Relaxed structures: P63mc ZnO(0001)A on Fm-3m Li2O(111)

4 cells of ZnO(0001)A on 4 of Li2O(111), with [2-1-10] along [10-1]; the film is strained by −0.1% and −0.1% in the plane and +0.1% along its normal. The learned potential PET-MAD placed the film on the substrate, for up to three pairs of terminations. DFT then relaxed up to 6 Å on each side of the interface, with the rest of the substrate held and the rest of the film rigid, and the same atoms of each slab alone.

The interface (56 Li, 64 O and 36 Zn atoms), relaxed in r2SCAN+rVV10:
156
Lattice="6.4555 0 0 -3.2277 5.5906 0 0 0 53.76" pbc="T T F"
Li 0.002 1.861 6.572
Li 3.23 1.861 6.572
Li -1.612 4.657 6.572
Li 1.616 4.657 6.572
O -1.611 2.794 7.199
O 1.616 2.794 7.199
O -3.225 5.589 7.199
O 0.003 5.589 7.199
Li 1.618 0.932 7.858
Li 4.846 0.932 7.858
Li 0.004 3.727 7.858
Li 3.232 3.727 7.858
Li 1.614 2.793 9.17
Li 4.842 2.793 9.17
Li 0 5.588 9.17
Li 3.228 5.588 9.17
O 1.619 0.931 9.827
O 4.846 0.931 9.827
O 0.005 3.726 9.827
O 3.232 3.726 9.827
Li 0.001 1.862 10.473
Li 3.229 1.862 10.473
Li -1.613 4.657 10.473
Li 1.615 4.657 10.473
Li 1.614 0.932 11.779
Li 4.842 0.932 11.779
Li 0 3.727 11.779
Li 3.228 3.727 11.779
O 0 1.864 12.438
O 3.228 1.864 12.438
O -1.614 4.659 12.438
O 1.614 4.659 12.438
Li 0 0 13.096
Li 3.228 0 13.096
Li -1.614 2.795 13.096
Li 1.614 2.795 13.096
Li 0 1.864 14.414
Li 3.228 1.864 14.414
Li -1.614 4.659 14.414
Li 1.614 4.659 14.414
O 0 0 15.073
O 3.228 0 15.073
O -1.614 2.795 15.073
O 1.614 2.795 15.073
Li 1.614 0.932 15.732
Li 4.842 0.932 15.732
Li 0 3.727 15.732
Li 3.228 3.727 15.732
Li 0 0 17.05
Li 3.228 0 17.05
Li -1.614 2.795 17.05
Li 1.614 2.795 17.05
O 1.614 0.932 17.709
O 4.842 0.932 17.709
O 0 3.727 17.709
O 3.228 3.727 17.709
Li 0 1.864 18.367
Li 3.228 1.864 18.367
Li -1.614 4.659 18.367
Li 1.614 4.659 18.367
Li 1.616 0.93 19.675
Li 4.843 0.962 19.675
Li -0.025 3.71 19.676
Li 3.252 3.712 19.674
O 3.219 1.861 20.346
O -1.618 4.668 20.347
O 1.623 4.652 20.289
O 0.006 1.858 20.353
Li 1.61 2.804 20.936
Li 0.03 5.572 20.924
Li 3.212 5.586 20.933
Li -1.611 2.794 21.092
Li 1.597 4.665 22.208
Li 3.011 1.691 22.372
Li 0.151 1.772 22.411
Li -1.578 4.948 22.368
O 1.623 2.872 22.905
O 0.085 5.538 22.854
O 3.162 5.539 22.907
O -1.579 2.765 23.018
Li 3.266 3.702 23.264
Li 4.782 0.866 23.46
Li 0.015 3.803 23.453
Zn 1.699 2.7 24.927
Zn -3.106 5.554 24.931
Li 3.215 0.001 25.006
Zn -1.59 2.773 25.083
O 1.669 4.622 25.425
O 0.057 1.824 25.533
O 3.286 1.792 25.523
O -1.527 4.631 25.523
Zn 1.664 4.62 27.377
Zn 0.065 1.816 27.516
Zn 3.276 1.804 27.476
Zn -1.546 4.63 27.477
O -1.559 2.753 28.105
O 1.674 2.767 28.103
O -3.181 5.537 28.102
O 0.073 5.538 28.115
Zn -1.555 2.751 30.067
Zn 1.673 2.751 30.067
Zn -3.169 5.546 30.067
Zn 0.059 5.546 30.067
O 0.059 1.819 30.698
O 3.287 1.819 30.698
O -1.555 4.614 30.698
O 1.673 4.614 30.698
Zn 0.059 1.819 32.671
Zn 3.287 1.819 32.671
Zn -1.555 4.614 32.671
Zn 1.673 4.614 32.671
O -1.555 2.751 33.301
O 1.673 2.751 33.301
O -3.169 5.546 33.301
O 0.059 5.546 33.301
Zn -1.555 2.751 35.275
Zn 1.673 2.751 35.275
Zn -3.169 5.546 35.275
Zn 0.059 5.546 35.275
O 0.059 1.819 35.905
O 3.287 1.819 35.905
O -1.555 4.614 35.905
O 1.673 4.614 35.905
Zn 0.059 1.819 37.879
Zn 3.287 1.819 37.879
Zn -1.555 4.614 37.879
Zn 1.673 4.614 37.879
O -1.555 2.751 38.509
O 1.673 2.751 38.509
O -3.169 5.546 38.509
O 0.059 5.546 38.509
Zn -1.555 2.751 40.483
Zn 1.673 2.751 40.483
Zn -3.169 5.546 40.483
Zn 0.059 5.546 40.483
O 0.059 1.819 41.113
O 3.287 1.819 41.113
O -1.555 4.614 41.113
O 1.673 4.614 41.113
Zn 0.059 1.819 43.054
Zn 3.284 1.771 43.1
Zn -1.52 4.64 43.101
Zn 1.637 4.636 43.097
O -3.169 5.545 43.65
O -1.563 2.758 43.653
O 1.677 2.758 43.66
O 0.062 5.539 43.906
Zn 0.058 0.095 45.593
Zn -1.442 2.687 45.597
Zn 1.567 2.693 45.613
Zn 0.069 5.558 45.979
O 0.065 1.821 46.307
O 3.294 1.934 46.379
O -1.637 4.561 46.37
O 1.777 4.568 46.381
Zn 3.309 3.705 47.214

The strained slab of P63mc ZnO(0001)A alone (36 O and 36 Zn atoms), relaxed in r2SCAN+rVV10:
72
Lattice="6.4555 0 0 -3.2277 5.5906 0 0 0 35.84" pbc="T T F"
Zn -1.586 2.768 6.926
Zn 1.709 2.766 6.926
Zn -3.168 5.5 6.927
O 0.061 1.814 7.179
O 3.289 1.819 7.187
O -1.555 4.61 7.189
O 1.675 4.609 7.188
Zn 3.288 1.762 9.13
Zn -1.512 4.631 9.132
Zn 1.631 4.631 9.131
Zn 0.06 1.811 9.258
O -1.56 2.747 9.803
O 1.681 2.747 9.803
O -3.168 5.531 9.803
O 0.06 5.539 9.846
Zn -1.554 2.74 11.78
Zn 1.674 2.74 11.78
Zn -3.168 5.535 11.78
Zn 0.06 5.535 11.78
O 0.06 1.808 12.41
O 3.287 1.808 12.41
O -1.554 4.603 12.41
O 1.674 4.603 12.41
Zn 0.06 1.808 14.383
Zn 3.287 1.808 14.383
Zn -1.554 4.603 14.383
Zn 1.674 4.603 14.383
O -1.554 2.739 15.014
O 1.674 2.739 15.014
O -3.168 5.535 15.014
O 0.06 5.535 15.014
Zn -1.554 2.74 16.987
Zn 1.674 2.74 16.987
Zn -3.168 5.535 16.987
Zn 0.06 5.535 16.987
O 0.06 1.808 17.617
O 3.287 1.808 17.617
O -1.554 4.603 17.617
O 1.674 4.603 17.617
Zn 0.06 1.808 19.591
Zn 3.287 1.808 19.591
Zn -1.554 4.603 19.591
Zn 1.674 4.603 19.591
O -1.554 2.739 20.221
O 1.674 2.739 20.221
O -3.168 5.535 20.221
O 0.06 5.535 20.221
Zn -1.554 2.74 22.195
Zn 1.674 2.74 22.195
Zn -3.168 5.535 22.195
Zn 0.06 5.535 22.195
O 0.06 1.808 22.825
O 3.287 1.808 22.825
O -1.554 4.603 22.825
O 1.674 4.603 22.825
Zn 0.06 1.808 24.766
Zn 3.285 1.76 24.812
Zn -1.519 4.628 24.813
Zn 1.638 4.625 24.809
O -1.562 2.747 25.366
O 1.678 2.747 25.372
O -3.168 5.534 25.362
O 0.063 5.528 25.618
Zn 0.059 0.084 27.306
Zn -1.442 2.675 27.31
Zn 1.567 2.682 27.326
Zn 0.069 5.547 27.692
O 0.066 1.809 28.019
O 3.295 1.923 28.091
O -1.636 4.55 28.083
O 1.778 4.556 28.093
Zn 3.31 3.694 28.926

The interface (56 Li, 64 O and 36 Zn atoms), relaxed in r2SCAN+rVV10:
156
Lattice="6.4555 0 0 -3.2277 5.5906 0 0 0 53.76" pbc="T T F"
Li 0.002 1.861 6.604
Li 3.23 1.861 6.604
Li -1.612 4.657 6.604
Li 1.616 4.657 6.604
O -1.611 2.794 7.231
O 1.616 2.794 7.231
O -3.225 5.589 7.231
O 0.003 5.589 7.231
Li 1.618 0.932 7.89
Li 4.846 0.932 7.89
Li 0.004 3.727 7.89
Li 3.232 3.727 7.89
Li 1.614 2.793 9.202
Li 4.842 2.793 9.202
Li 0 5.588 9.202
Li 3.228 5.588 9.202
O 1.619 0.931 9.859
O 4.846 0.931 9.859
O 0.005 3.726 9.859
O 3.232 3.726 9.859
Li 0.001 1.862 10.506
Li 3.229 1.862 10.506
Li -1.613 4.657 10.506
Li 1.615 4.657 10.506
Li 1.614 0.932 11.811
Li 4.842 0.932 11.811
Li 0 3.727 11.811
Li 3.228 3.727 11.811
O 0 1.864 12.47
O 3.228 1.864 12.47
O -1.614 4.659 12.47
O 1.614 4.659 12.47
Li 0 0 13.129
Li 3.228 0 13.129
Li -1.614 2.795 13.129
Li 1.614 2.795 13.129
Li 0 1.864 14.447
Li 3.228 1.864 14.447
Li -1.614 4.659 14.447
Li 1.614 4.659 14.447
O 0 0 15.105
O 3.228 0 15.105
O -1.614 2.795 15.105
O 1.614 2.795 15.105
Li 1.614 0.932 15.764
Li 4.842 0.932 15.764
Li 0 3.727 15.764
Li 3.228 3.727 15.764
Li 0 0 17.082
Li 3.228 0 17.082
Li -1.614 2.795 17.082
Li 1.614 2.795 17.082
O 1.614 0.932 17.741
O 4.842 0.932 17.741
O 0 3.727 17.741
O 3.228 3.727 17.741
Li 0 1.864 18.4
Li 3.228 1.864 18.4
Li -1.614 4.659 18.4
Li 1.614 4.659 18.4
Li 1.579 0.952 19.712
Li 4.875 0.952 19.712
Li -0.001 3.688 19.712
Li 3.227 3.727 19.709
O -0.001 1.864 20.346
O 3.227 1.839 20.369
O -1.593 4.672 20.369
O 1.591 4.672 20.369
Li 3.227 0.001 20.838
Li 1.659 2.823 21.042
Li 4.795 2.822 21.042
Li 3.227 5.538 21.042
Li -0.001 1.865 22.255
Li 3.226 1.831 22.47
Li -1.587 4.677 22.47
Li 1.584 4.677 22.471
O 1.658 2.823 22.927
O 4.794 2.823 22.927
O 3.226 5.538 22.927
O 3.226 0.001 23.584
Li 3.226 3.728 23.664
Li 1.355 1.081 23.772
Li 5.097 1.082 23.772
Li -0.002 3.431 23.772
O -0.002 1.865 24.87
Zn 3.225 0.002 25.578
Zn -0.003 0.148 25.926
Zn -1.49 2.724 25.925
Zn 1.486 2.724 25.925
O 3.226 3.729 26.169
O 1.741 0.859 26.547
O 4.709 0.858 26.548
O -0.002 3.878 26.547
Zn 3.226 3.729 28.302
Zn 1.642 0.916 28.474
Zn 4.809 0.916 28.474
Zn -0.002 3.764 28.474
O 1.637 2.812 29.041
O 4.814 2.812 29.041
O 3.226 5.563 29.041
O 3.225 0.002 29.136
Zn 3.226 0.002 31.036
Zn 6.453 0.002 31.036
Zn 1.612 2.797 31.036
Zn 4.839 2.797 31.036
O 1.612 0.934 31.666
O 4.839 0.934 31.666
O -0.002 3.729 31.666
O 3.225 3.729 31.666
Zn 1.612 0.934 33.639
Zn 4.839 0.934 33.639
Zn -0.002 3.729 33.639
Zn 3.225 3.729 33.639
O 3.226 0.002 34.27
O 6.453 0.002 34.27
O 1.612 2.797 34.27
O 4.839 2.797 34.27
Zn 3.226 0.002 36.243
Zn 6.453 0.002 36.243
Zn 1.612 2.797 36.243
Zn 4.839 2.797 36.243
O 1.612 0.934 36.873
O 4.839 0.934 36.873
O -0.002 3.729 36.873
O 3.225 3.729 36.873
Zn 1.612 0.934 38.847
Zn 4.839 0.934 38.847
Zn -0.002 3.729 38.847
Zn 3.225 3.729 38.847
O 3.226 0.002 39.477
O 6.453 0.002 39.477
O 1.612 2.797 39.477
O 4.839 2.797 39.477
Zn 3.226 0.002 41.451
Zn 6.453 0.002 41.451
Zn 1.612 2.797 41.451
Zn 4.839 2.797 41.451
O 1.612 0.934 42.081
O 4.839 0.934 42.081
O -0.002 3.729 42.081
O 3.225 3.729 42.081
Zn 4.857 0.922 44.05
Zn -0.001 3.726 44.047
Zn 1.593 0.923 44.051
Zn 3.225 3.749 44.052
O 6.452 0.002 44.653
O -1.607 2.803 44.694
O 1.601 2.803 44.696
O -0.004 5.58 44.689
Zn 3.224 0.274 46.629
Zn 1.844 2.66 46.639
Zn 4.6 2.658 46.633
Zn 6.45 0.001 46.702
O 1.58 0.916 47.209
O 4.865 0.916 47.214
O 3.223 3.761 47.212

The strained slab of P63mc ZnO(0001)A alone (36 O and 36 Zn atoms), relaxed in r2SCAN+rVV10:
72
Lattice="6.4555 0 0 -3.2277 5.5906 0 0 0 35.84" pbc="T T F"
O -0.003 1.869 6.619
Zn -0.003 0.186 7.663
Zn -1.46 2.71 7.662
Zn 1.454 2.71 7.663
O 3.225 3.732 8.087
Zn 3.224 0.005 8.316
O 1.629 0.927 8.568
O 4.82 0.926 8.568
O -0.003 3.754 8.568
Zn 3.224 3.73 10.165
Zn 1.581 0.951 10.515
Zn 4.867 0.951 10.515
Zn -0.003 3.696 10.515
O 3.224 0.003 11.082
O 1.666 2.83 11.051
O 4.783 2.83 11.051
O 3.224 5.529 11.051
Zn 1.61 2.795 13.027
Zn 4.837 2.795 13.027
Zn -0.004 5.59 13.027
Zn 3.224 5.59 13.027
O 1.61 0.931 13.657
O 4.838 0.931 13.657
O -0.004 3.726 13.657
O 3.224 3.726 13.657
Zn 1.61 0.931 15.63
Zn 4.838 0.931 15.63
Zn -0.004 3.726 15.63
Zn 3.224 3.726 15.63
O 1.61 2.795 16.261
O 4.837 2.795 16.261
O -0.004 5.59 16.261
O 3.224 5.59 16.261
Zn 1.61 2.795 18.234
Zn 4.837 2.795 18.234
Zn -0.004 5.59 18.234
Zn 3.224 5.59 18.234
O 1.61 0.931 18.864
O 4.838 0.931 18.864
O -0.004 3.726 18.864
O 3.224 3.726 18.864
Zn 1.61 0.931 20.838
Zn 4.838 0.931 20.838
Zn -0.004 3.726 20.838
Zn 3.224 3.726 20.838
O 1.61 2.795 21.468
O 4.837 2.795 21.468
O -0.004 5.59 21.468
O 3.224 5.59 21.468
Zn 1.61 2.795 23.442
Zn 4.837 2.795 23.442
Zn -0.004 5.59 23.442
Zn 3.224 5.59 23.442
O 1.61 0.931 24.072
O 4.838 0.931 24.072
O -0.004 3.726 24.072
O 3.224 3.726 24.072
Zn 1.591 0.921 26.042
Zn 4.855 0.92 26.041
Zn -0.003 3.724 26.038
Zn 3.223 3.746 26.043
O 3.222 5.59 26.644
O -1.609 2.8 26.685
O 1.599 2.8 26.688
O -0.006 5.577 26.68
Zn 3.222 0.272 28.62
Zn 1.842 2.657 28.63
Zn 4.598 2.656 28.624
Zn 3.22 5.589 28.693
O 1.579 0.913 29.2
O 4.863 0.913 29.205
O 3.221 3.759 29.203
